Relaxed point defects in Co5Si (Pmmn)

Each is one defect in a periodic cell, named by the atoms that it adds and removes. Nearby atoms may have rearranged, and its site needn't be the most stable one. Unless it was free, the lattice is the bulk crystal's, which may come from another functional.

One interstitial H atom (Co40HSi8, net moment 65.2 μB), relaxed in r2SCAN with the lattice free:
49
Lattice="7.1355 0 4.9275 14.2711 0 0 -7.1355 7.3947 -9.855" pbc="T T T"
Co -2.674 6.844 -6.797
Co 0.898 6.782 -6.783
Co 4.461 6.781 -6.777
Co 8.024 6.782 -6.783
H -2.674 5.543 -5.604
Co -0.874 5.543 -5.591
Co 2.678 5.543 -5.581
Co 6.245 5.543 -5.581
Co 9.797 5.543 -5.591
Co 0.896 4.302 -4.337
Co 4.461 4.301 -4.33
Co 8.026 4.302 -4.337
Co 11.597 4.267 -4.311
Co 0.896 6.783 -4.337
Co 4.461 6.785 -4.33
Co 8.026 6.783 -4.337
Co 11.597 6.818 -4.311
Co -0.889 3.08 -3.072
Co 2.667 3.082 -3.077
Co 6.256 3.082 -3.077
Co 9.812 3.08 -3.072
Si 2.686 5.543 -3.094
Si 6.237 5.543 -3.094
Si 9.812 5.543 -3.11
Si 13.381 5.543 -3.11
Co 4.461 4.241 -1.869
Co 8.034 4.304 -1.856
Co 15.16 4.304 -1.856
Si 0.894 1.845 -1.822
Si 8.029 1.845 -1.822
Si 11.597 1.84 -1.827
Si 4.461 1.851 -1.827
Co 11.597 4.305 -1.85
Co 2.679 0.606 -0.591
Co 6.244 0.606 -0.591
Co 9.806 0.604 -0.59
Co 13.388 0.604 -0.59
Co 2.67 3.087 -0.59
Co 6.252 3.087 -0.59
Co 9.815 3.084 -0.591
Co 13.379 3.084 -0.591
Co 4.461 1.84 0.651
Co 8.029 1.845 0.654
Co 15.165 1.845 0.654
Co 11.597 1.851 0.651
Co 6.256 0.608 1.851
Co 9.812 0.611 1.856
Co 13.382 0.611 1.856
Co 16.938 0.608 1.851

One interstitial C atom (CCo60Si12, net moment 101.3 μB), relaxed in r2SCAN with the lattice free:
73
Lattice="0 6.3864 -3.6218 0 -4.8111 13.2311 11.7775 0 0" pbc="T T T"
Co 1.011 5.848 -3.089
Co 8.833 5.848 -3.089
Co 4.922 5.855 -3.065
Si 10.811 4.848 -2.216
Si 2.962 4.872 -2.117
Si 6.882 4.872 -2.117
Co 0.993 3.911 -1.167
Co 8.851 3.911 -1.167
Co 4.922 3.902 -1.144
Co 2.95 2.909 -0.055
Co 6.894 2.909 -0.055
Co 10.811 2.887 -0.018
Co 0.994 1.898 0.939
Co 4.922 1.901 0.897
Co 8.85 1.898 0.939
Co 0.982 4.302 1.197
Co 8.862 4.302 1.197
Co 4.922 4.291 1.252
Co 10.811 0.818 1.861
Co 2.977 0.855 1.863
Co 6.867 0.855 1.863
Co 2.937 3.304 2.341
Co 6.907 3.304 2.341
Co 10.811 3.261 2.398
Co 1.027 -0.034 2.912
Co 4.922 -0.036 2.945
Co 8.817 -0.034 2.912
Si 1.013 2.3 3.343
Si 8.831 2.3 3.343
Si 4.922 2.35 3.275
Co 10.811 -1.113 3.728
Co 2.97 -1.082 3.895
Co 6.874 -1.082 3.895
Co 10.811 1.31 4.225
Co 3.003 1.36 4.244
Co 6.841 1.36 4.244
Co 1.09 0.286 5.323
Co 8.754 0.286 5.323
Co 4.922 0.253 5.358
Co 4.922 2.69 5.701
Co 1.054 2.662 5.772
Co 8.79 2.662 5.772
Si 10.811 -0.481 5.911
Si 2.963 -0.738 6.324
Si 6.881 -0.738 6.324
Co 2.998 1.623 6.68
Co 6.846 1.623 6.68
Co 10.811 1.656 6.705
Co 0.956 -1.703 7.232
Co 8.888 -1.703 7.232
Co 4.922 -1.692 7.286
C 10.811 -1.651 7.297
Co 1.032 0.786 7.739
Co 8.812 0.786 7.739
Co 4.922 0.743 7.761
Co 2.945 -2.676 8.369
Co 6.899 -2.676 8.369
Co 10.811 -2.867 8.582
Co 10.811 -0.271 8.647
Co 2.953 -0.298 8.714
Co 6.891 -0.298 8.714
Co 0.988 -1.336 9.677
Co 4.922 -1.31 9.681
Co 8.856 -1.336 9.677
Co 2.957 -2.3 10.774
Co 6.887 -2.3 10.774
Co 10.811 -2.308 10.861
Si 4.922 -3.27 11.713
Si 1.003 -3.264 11.77
Si 8.841 -3.264 11.77
Co 2.974 -4.255 12.689
Co 6.87 -4.255 12.689
Co 10.811 -4.271 12.708

One interstitial B atom (BCo60Si12, net moment 95.7 μB), relaxed in r2SCAN with the lattice free:
73
Lattice="0 7.3976 4.939 0 -14.7951 0 10.7037 0 0" pbc="T T T"
Co 0.918 -10.477 0.583
Co 4.457 -10.486 0.588
Co 7.995 -10.477 0.583
Co 0.897 -8 0.596
Co 4.457 -7.998 0.596
Co 8.017 -8 0.596
Co 0.897 -3.098 0.596
Co 4.457 -3.1 0.596
Co 8.017 -3.098 0.596
Co 0.918 -0.621 0.583
Co 4.457 -0.611 0.588
Co 7.995 -0.621 0.583
Co 0.992 -12.947 0.67
Co 4.457 -12.947 0.668
Co 7.922 -12.947 0.67
B 9.809 -12.947 0.659
Co 0.894 -5.549 0.653
Co 4.457 -5.549 0.677
Co 8.02 -5.549 0.653
Si 2.684 -9.236 1.823
Si 6.229 -9.236 1.823
Si 9.809 -9.22 1.84
Co 9.809 -6.785 1.827
Co 9.809 -4.313 1.827
Si 2.684 -1.862 1.823
Si 6.229 -1.862 1.823
Si 9.809 -1.877 1.84
Co 2.69 -11.697 1.868
Co 6.224 -11.697 1.868
Co 9.809 -11.559 1.926
Co 2.664 -6.779 1.864
Co 6.25 -6.779 1.864
Co 2.664 -4.319 1.864
Co 6.25 -4.319 1.864
Co 9.809 0.461 1.926
Co 2.69 0.599 1.869
Co 6.224 0.599 1.868
Co 0.906 -8.024 3.07
Co 4.457 -8.004 3.075
Co 8.008 -8.024 3.07
Si 0.866 -5.549 3.113
Si 4.457 -5.549 3.118
Si 8.048 -5.549 3.113
Co 0.906 -3.074 3.07
Co 4.457 -3.093 3.075
Co 8.008 -3.074 3.07
Co 0.923 -0.622 3.102
Co 4.457 -0.618 3.087
Co 7.991 -0.622 3.102
Si 0.869 1.849 3.099
Si 4.457 1.849 3.135
Si 8.044 1.849 3.099
Co 0.923 4.319 3.102
Co 4.457 4.315 3.087
Co 7.991 4.319 3.102
Co 9.809 -6.867 4.246
Co 9.809 -4.231 4.246
Co 2.681 -6.798 4.345
Co 6.232 -6.798 4.345
Co 2.681 -4.3 4.345
Co 6.232 -4.3 4.345
Co 2.686 -1.85 4.286
Co 6.228 -1.85 4.286
Co 9.809 -1.83 4.286
Co 9.809 0.606 4.346
Co 9.809 3.091 4.346
Co 2.686 5.547 4.286
Co 6.228 5.547 4.286
Co 9.809 5.527 4.286
Co 2.671 0.612 4.353
Co 6.243 0.612 4.353
Co 2.671 3.086 4.353
Co 6.243 3.086 4.353

One interstitial F atom (Co60FSi12, net moment 103.1 μB), relaxed in r2SCAN with the lattice free:
73
Lattice="-0.0052 6.379 3.5756 0.0076 4.748 13.1785 11.8715 -0.0174 0.0133" pbc="T T T"
Co 1.006 3.625 2.299
Co 4.954 3.618 2.322
Co 8.88 3.581 2.327
Si 8.915 1.248 2.719
Si 0.997 1.253 2.715
Si 4.954 1.251 2.699
Co 10.882 4.676 3.235
Co 2.991 4.659 3.271
Co 6.925 4.665 3.271
Co 2.976 2.231 3.646
Co 6.931 2.234 3.634
Co 10.886 2.235 3.663
Co 4.953 5.674 4.239
Co 8.9 5.672 4.227
Co 0.99 5.658 4.259
Co 1.008 3.308 4.709
Co 4.961 3.305 4.721
Co 8.893 3.315 4.72
Co 10.884 6.64 5.329
Co 2.975 6.661 5.331
Co 6.929 6.668 5.317
Si 10.872 4.332 5.607
Si 2.985 4.286 5.653
Si 6.927 4.292 5.674
Co 0.987 5.268 6.58
Co 4.952 5.256 6.639
Co 8.904 5.275 6.633
Co 1.013 2.822 7.102
Co 4.973 2.786 7.101
Co 8.859 2.826 7.094
Co 2.963 6.241 7.728
Co 10.901 6.239 7.74
Co 6.93 6.252 7.718
Co 10.861 3.855 7.896
Co 3.039 3.81 8.02
Co 6.903 3.862 8.066
Co 0.981 7.275 8.709
Co 4.945 7.256 8.666
Co 8.896 7.264 8.679
Co 1.16 4.856 8.833
Co 4.933 4.866 9.032
Co 8.92 4.856 9.022
Co 2.981 8.302 9.621
Co 6.92 8.294 9.61
Co 10.872 8.409 9.615
Co 6.914 5.842 10.107
Co 2.968 5.866 10.138
F 11.651 4.492 10.234
Co 10.657 6.195 10.17
Si 4.943 6.789 11.05
Si 1.016 6.883 11.11
Si 8.787 6.872 11.167
Co 4.958 4.439 11.444
Co 8.897 4.459 11.435
Co 1.22 4.43 11.611
Co 3.027 7.793 12.013
Co 6.835 7.791 11.996
Co 10.883 7.876 12.064
Co 6.926 5.434 12.531
Co 3.049 5.458 12.564
Co 10.884 5.488 12.562
Co 8.744 8.848 13.043
Co 1.075 8.789 13.067
Co 4.963 8.881 13.113
Co 1.028 6.414 13.487
Co 8.885 6.432 13.525
Co 4.979 6.455 13.498
Si 3.017 9.846 14.025
Si 10.573 9.517 14.078
Si 6.905 9.877 14.063
Co 2.999 7.475 14.438
Co 6.922 7.509 14.429
Co 10.926 7.374 14.478

One interstitial Li atom (Co60LiSi12, net moment 101.5 μB), relaxed in r2SCAN with the lattice free:
73
Lattice="0 6.4208 3.5775 0 4.7706 13.2046 11.7724 0 0" pbc="T T T"
Co 0.966 3.605 2.324
Co 4.914 3.605 2.324
Si 1 1.22 2.702
Si 4.88 1.22 2.702
Si 8.826 2.887 2.735
Co 6.897 4.598 3.28
Co 10.755 4.598 3.28
Co 2.94 4.652 3.264
Co 6.811 2.148 3.67
Co 10.841 2.148 3.67
Co 2.94 2.215 3.655
Co 0.979 5.659 4.207
Co 4.9 5.659 4.207
Co 8.826 5.679 4.207
Co 0.975 3.288 4.738
Co 4.905 3.288 4.738
Co 8.826 3.333 4.844
Co 6.784 6.628 5.287
Co 10.868 6.628 5.287
Co 2.94 6.662 5.314
Si 2.94 4.278 5.67
Si 6.845 4.287 5.676
Si 10.807 4.287 5.676
Li 8.826 7.189 6.203
Co 1.001 5.24 6.645
Co 4.879 5.24 6.645
Co 8.826 5.134 6.69
Co 0.985 2.766 7.132
Co 4.894 2.766 7.132
Co 8.826 2.873 7.074
Co 6.865 6.221 7.708
Co 10.787 6.221 7.708
Co 2.94 6.255 7.734
Co 2.94 3.832 8.074
Co 6.845 3.824 8.076
Co 10.807 3.824 8.076
Co 8.826 7.267 8.61
Co 0.977 7.259 8.69
Co 4.902 7.259 8.69
Co 0.981 4.846 9.041
Co 4.898 4.846 9.041
Co 8.826 4.827 9.108
Co 2.94 8.321 9.641
Co 6.866 8.335 9.626
Co 10.786 8.335 9.626
Co 2.94 5.848 10.129
Co 6.848 5.89 10.13
Co 10.804 5.89 10.13
Si 8.826 7.086 10.922
Si 1.01 6.803 11.089
Si 4.87 6.803 11.089
Co 1.001 4.428 11.455
Co 4.879 4.428 11.455
Co 8.826 5.041 11.583
Co 2.94 7.81 12.039
Co 6.794 7.787 12.027
Co 10.858 7.787 12.027
Co 2.94 5.427 12.567
Co 6.78 5.42 12.592
Co 10.872 5.42 12.592
Co 8.826 8.741 12.822
Co 0.981 8.886 13.134
Co 4.898 8.886 13.134
Co 1.002 6.468 13.532
Co 4.877 6.468 13.532
Co 8.826 6.454 13.518
Si 6.798 9.944 14.037
Si 10.854 9.944 14.037
Si 2.94 9.879 14.065
Co 2.94 7.507 14.47
Co 6.915 7.507 14.482
Co 10.737 7.507 14.482
Co 8.826 9.392 14.847

One interstitial S atom (Co60SSi12, net moment 100.5 μB), relaxed in r2SCAN with the lattice free:
73
Lattice="0 6.3992 -3.6028 0 -4.7505 13.2863 11.776 0 0" pbc="T T T"
Co 1.057 5.884 -3.02
Co 4.909 5.869 -3.032
Co 8.761 5.884 -3.02
Si 2.968 4.887 -2.074
Si 6.849 4.887 -2.074
Si 10.797 4.779 -1.874
Co 1.035 3.887 -1.13
Co 4.909 3.917 -1.113
Co 8.782 3.887 -1.13
Co 2.96 2.915 -0.02
Co 6.857 2.915 -0.02
Co 10.797 2.953 -0.015
Co 0.992 1.904 0.917
Co 4.909 1.905 0.937
Co 8.826 1.904 0.917
Co 0.977 4.302 1.255
Co 4.909 4.322 1.3
Co 8.841 4.302 1.255
Co 10.797 0.784 1.797
Co 2.963 0.873 1.898
Co 6.854 0.873 1.898
Co 10.797 3.233 2.344
Co 2.941 3.33 2.388
Co 6.876 3.33 2.388
Co 1.009 -0.03 2.944
Co 8.809 -0.03 2.944
Co 4.909 -0.02 2.983
Si 4.909 2.373 3.336
Si 0.995 2.305 3.35
Si 8.823 2.305 3.35
Co 10.797 -1.117 3.839
Co 2.954 -1.071 3.932
Co 6.863 -1.071 3.932
Co 10.797 1.209 4.179
Co 2.98 1.384 4.3
Co 6.837 1.384 4.3
Co 10.797 3.313 4.858
Co 1.07 0.3 5.384
Co 4.909 0.289 5.413
Co 8.748 0.3 5.384
Co 1.058 2.699 5.804
Co 4.909 2.733 5.78
Co 8.759 2.699 5.804
Si 10.797 -0.527 5.933
Si 2.955 -0.703 6.375
Si 6.862 -0.703 6.375
Co 10.797 1.709 6.708
Co 2.972 1.669 6.756
Co 6.845 1.669 6.756
Co 0.99 -1.726 7.218
Co 8.828 -1.726 7.218
Co 4.909 -1.655 7.336
Co 0.981 0.824 7.841
Co 4.909 0.803 7.831
Co 8.836 0.824 7.841
S 10.797 -1.147 7.975
Co 2.94 -2.639 8.414
Co 6.878 -2.639 8.414
Co 2.943 -0.239 8.788
Co 6.874 -0.239 8.788
Co 10.797 0.279 9.325
Co 0.975 -1.263 9.7
Co 4.909 -1.254 9.743
Co 8.842 -1.263 9.7
Co 2.958 -2.236 10.825
Co 6.859 -2.236 10.825
Co 10.797 -2.23 10.803
Si 1.022 -3.196 11.761
Si 4.909 -3.208 11.781
Si 8.795 -3.196 11.761
Co 10.797 -3.966 12.63
Co 2.96 -4.198 12.751
Co 6.857 -4.198 12.751

One interstitial Cl atom (ClCo60Si12, net moment 101 μB), relaxed in r2SCAN with the lattice free:
73
Lattice="0 6.3835 3.5724 0 4.6927 13.2466 11.8369 0 0" pbc="T T T"
Co 4.929 3.63 2.321
Co 1.059 3.597 2.364
Co 8.798 3.597 2.364
Si 4.929 1.243 2.699
Si 1.053 1.208 2.807
Si 8.805 1.208 2.807
Co 2.991 4.678 3.282
Co 6.867 4.678 3.282
Co 10.847 4.612 3.358
Co 3 2.23 3.669
Co 6.857 2.23 3.669
Co 10.847 2.19 3.674
Co 0.995 5.679 4.213
Co 4.929 5.696 4.238
Co 8.863 5.679 4.213
Co 1.017 3.286 4.741
Co 8.84 3.286 4.741
Co 4.929 3.319 4.758
Co 2.946 6.665 5.312
Co 6.912 6.665 5.312
Si 10.847 4.114 5.677
Si 2.968 4.284 5.694
Si 6.889 4.284 5.694
Co 10.847 6.303 5.65
Co 1.032 5.22 6.657
Co 8.825 5.22 6.657
Co 4.929 5.258 6.656
Co 0.991 2.787 7.154
Co 4.929 2.795 7.16
Co 8.867 2.787 7.154
Co 2.964 6.234 7.754
Co 6.893 6.234 7.754
Co 10.847 6.242 7.843
Co 10.847 3.858 8.045
Co 2.962 3.827 8.097
Co 6.895 3.827 8.097
Co 4.929 7.25 8.71
Co 1.007 7.257 8.742
Co 8.85 7.257 8.742
Co 1.004 4.861 9.042
Co 8.854 4.861 9.042
Co 4.929 4.839 9.061
Co 2.973 8.294 9.665
Co 6.884 8.294 9.665
Co 10.847 8.281 9.671
Co 10.847 5.94 10.102
Co 2.978 5.825 10.156
Co 6.88 5.825 10.156
Si 10.847 3.693 10.351
Si 1.001 6.797 11.095
Si 4.929 6.799 11.123
Si 8.856 6.797 11.095
Co 1.089 4.384 11.459
Co 4.929 4.408 11.497
Co 8.769 4.384 11.459
Co 10.847 7.822 12.037
Co 2.951 7.769 12.069
Co 6.907 7.769 12.069
Co 10.847 5.14 12.218
Co 2.969 5.383 12.579
Co 6.889 5.383 12.579
Co 4.929 8.838 13.148
Co 1.006 8.905 13.151
Co 8.852 8.905 13.151
Co 1.068 6.507 13.441
Co 8.789 6.507 13.441
Co 4.929 6.402 13.533
Cl 10.847 6.118 13.972
Si 3.002 9.81 14.086
Si 6.856 9.81 14.086
Co 2.979 7.441 14.496
Co 6.878 7.441 14.496
Co 10.847 8.041 14.597

One interstitial Al atom (AlCo60Si12, net moment 100.9 μB), relaxed in r2SCAN with the lattice free:
73
Lattice="0 6.4433 -3.6178 0 -4.8396 13.2789 11.7902 0 0" pbc="T T T"
Co 8.844 6.156 -3.339
Co 0.986 6.001 -3.035
Co 4.912 6.001 -3.035
Si 6.803 4.944 -2.114
Si 10.884 4.944 -2.114
Si 2.949 4.995 -2.101
Co 8.844 5.495 -1.327
Co 1.012 4.029 -1.117
Co 4.885 4.029 -1.117
Co 8.844 3.424 -1.008
Co 2.949 3.008 0.01
Co 6.789 3.02 0.019
Co 10.899 3.02 0.019
Co 8.844 1.963 0.84
Co 0.996 1.974 0.993
Co 4.902 1.974 0.993
Co 8.844 4.33 1.252
Co 1.014 4.438 1.272
Co 4.884 4.438 1.272
Co 2.949 0.921 1.909
Co 6.973 0.936 1.947
Co 10.714 0.936 1.947
Co 2.949 3.408 2.394
Co 6.777 3.457 2.367
Co 10.911 3.457 2.367
Co 0.963 0.061 2.979
Co 4.934 0.061 2.979
Co 8.844 2.673 3.136
Si 1.012 2.444 3.372
Si 4.885 2.444 3.372
Si 8.844 0.616 3.621
Co 2.949 -0.986 3.911
Co 6.906 -0.968 3.962
Co 10.782 -0.968 3.962
Co 2.949 1.451 4.293
Co 6.821 1.499 4.333
Co 10.867 1.499 4.333
Co 1.043 0.376 5.391
Co 4.855 0.376 5.391
Co 8.844 2.733 5.626
Co 8.844 0.12 5.67
Co 1.006 2.796 5.797
Co 4.892 2.796 5.797
Si 6.731 -0.594 6.329
Si 10.957 -0.594 6.329
Si 2.949 -0.654 6.35
Co 2.949 1.717 6.738
Co 6.88 1.747 6.723
Co 10.808 1.747 6.723
Co 1.027 -1.604 7.344
Co 4.87 -1.604 7.344
Al 8.844 -1.603 7.441
Co 8.844 0.747 7.799
Co 0.986 0.872 7.819
Co 4.911 0.872 7.819
Co 2.949 -2.629 8.443
Co 6.846 -2.616 8.415
Co 10.842 -2.616 8.415
Co 2.949 -0.199 8.76
Co 6.859 -0.203 8.779
Co 10.829 -0.203 8.779
Co 0.993 -1.23 9.743
Co 4.905 -1.23 9.743
Co 8.844 -1.213 9.842
Co 6.855 -2.264 10.84
Co 10.832 -2.264 10.84
Co 2.949 -2.235 10.839
Si 8.844 -3.476 11.583
Si 1.02 -3.189 11.813
Si 4.878 -3.189 11.813
Co 2.949 -4.21 12.757
Co 6.81 -4.18 12.751
Co 10.878 -4.18 12.751

One interstitial He atom (Co60HeSi12, net moment 102.9 μB), relaxed in r2SCAN with the lattice free:
73
Lattice="0 6.366 3.5825 0 4.7419 13.1859 11.8109 0 0" pbc="T T T"
Co 0.985 3.616 2.328
Co 4.921 3.625 2.321
Co 8.858 3.616 2.328
Si 0.995 1.26 2.703
Si 4.921 1.26 2.707
Si 8.847 1.26 2.703
Co 2.954 4.664 3.262
Co 6.888 4.664 3.262
Co 10.827 4.653 3.349
Co 2.953 2.24 3.64
Co 6.89 2.24 3.64
Co 10.827 2.265 3.66
Co 1.005 5.675 4.231
Co 4.921 5.669 4.229
Co 8.838 5.675 4.231
Co 1 3.315 4.73
Co 4.921 3.308 4.726
Co 8.843 3.315 4.73
Co 10.827 6.644 5.304
Co 2.958 6.664 5.323
Co 6.884 6.664 5.323
Si 2.958 4.294 5.667
Si 6.885 4.294 5.667
Si 10.827 4.301 5.661
Co 0.984 5.259 6.636
Co 4.921 5.261 6.634
Co 8.858 5.259 6.636
Co 1.024 2.799 7.11
Co 4.921 2.809 7.113
Co 8.819 2.799 7.11
Co 10.827 6.335 7.646
Co 2.962 6.244 7.731
Co 6.88 6.244 7.731
Co 10.827 3.718 7.862
Co 2.982 3.839 8.047
Co 6.86 3.839 8.047
Co 0.987 7.252 8.695
Co 4.921 7.25 8.687
Co 8.855 7.252 8.695
Co 1.122 4.867 9.014
Co 4.921 4.859 9.031
Co 8.72 4.867 9.014
He 10.827 4.916 9.083
Co 2.965 8.289 9.63
Co 6.877 8.289 9.63
Co 10.827 8.299 9.625
Co 2.983 5.866 10.138
Co 6.859 5.866 10.138
Co 10.827 6.015 10.313
Si 1.025 6.825 11.109
Si 4.921 6.828 11.105
Si 8.817 6.825 11.109
Co 4.921 4.446 11.438
Co 0.964 4.452 11.428
Co 8.878 4.452 11.428
Co 2.961 7.803 12.043
Co 6.882 7.803 12.043
Co 10.827 7.808 12.071
Co 2.956 5.436 12.53
Co 6.887 5.436 12.53
Co 10.827 5.423 12.571
Co 0.955 8.887 13.116
Co 4.921 8.873 13.123
Co 8.888 8.887 13.116
Co 0.996 6.441 13.504
Co 4.921 6.444 13.504
Co 8.846 6.441 13.504
Si 2.946 9.849 14.06
Si 6.896 9.849 14.06
Si 10.827 9.697 14.252
Co 2.954 7.494 14.443
Co 6.888 7.494 14.443
Co 10.827 7.413 14.464

One interstitial O atom (Co60OSi12, net moment 102.1 μB), relaxed in r2SCAN with the lattice free:
73
Lattice="0.0005 6.3689 -3.5855 -0.001 -4.7545 13.1853 11.8259 -0.0008 0.0007" pbc="T T T"
Co 1.005 5.822 -3.057
Co 4.938 5.822 -3.057
Co 8.885 5.808 -3.047
Si 2.971 4.84 -2.116
Si 6.911 4.851 -2.094
Si 10.858 4.851 -2.094
Co 1 3.874 -1.154
Co 4.943 3.873 -1.154
Co 8.884 3.853 -1.15
Co 2.971 2.888 -0.074
Co 6.907 2.882 -0.076
Co 10.861 2.882 -0.075
Co 8.884 1.847 0.83
Co 1.008 1.879 0.889
Co 4.934 1.879 0.889
Co 1.037 4.285 1.23
Co 4.906 4.285 1.23
Co 8.885 4.275 1.197
Co 2.971 0.826 1.842
Co 6.906 0.837 1.831
Co 10.862 0.837 1.831
Co 2.971 3.277 2.321
Co 6.842 3.299 2.315
Co 10.928 3.298 2.315
Co 8.885 -0.14 2.885
Co 1.004 -0.03 2.916
Co 4.938 -0.03 2.917
Si 8.885 2.601 2.956
Si 1.04 2.329 3.279
Si 4.902 2.33 3.278
Co 2.971 -1.073 3.845
Co 6.886 -1.109 3.878
Co 10.882 -1.11 3.878
Co 2.971 1.331 4.24
Co 6.771 1.334 4.226
Co 10.995 1.333 4.227
O 8.878 1.469 4.175
Co 1.016 0.256 5.342
Co 4.925 0.255 5.342
Co 8.886 0.112 5.487
Co 0.998 2.675 5.69
Co 4.945 2.675 5.69
Co 8.885 2.766 5.816
Si 2.971 -0.723 6.274
Si 6.876 -0.736 6.309
Si 10.893 -0.737 6.31
Co 2.971 1.64 6.648
Co 6.901 1.631 6.661
Co 10.867 1.631 6.661
Co 1.03 -1.684 7.236
Co 4.912 -1.684 7.235
Co 8.884 -1.654 7.261
Co 1.008 0.757 7.724
Co 4.934 0.757 7.724
Co 8.884 0.79 7.756
Co 2.971 -2.685 8.328
Co 6.895 -2.648 8.326
Co 10.873 -2.649 8.326
Co 2.971 -0.282 8.673
Co 6.908 -0.262 8.692
Co 10.86 -0.262 8.693
Co 0.998 -1.297 9.631
Co 4.943 -1.297 9.631
Co 8.883 -1.269 9.628
Co 2.97 -2.279 10.713
Co 6.914 -2.277 10.711
Co 10.852 -2.277 10.711
Si 1.002 -3.249 11.669
Si 4.939 -3.25 11.669
Si 8.883 -3.245 11.673
Co 2.97 -4.228 12.622
Co 6.906 -4.227 12.626
Co 10.861 -4.227 12.626
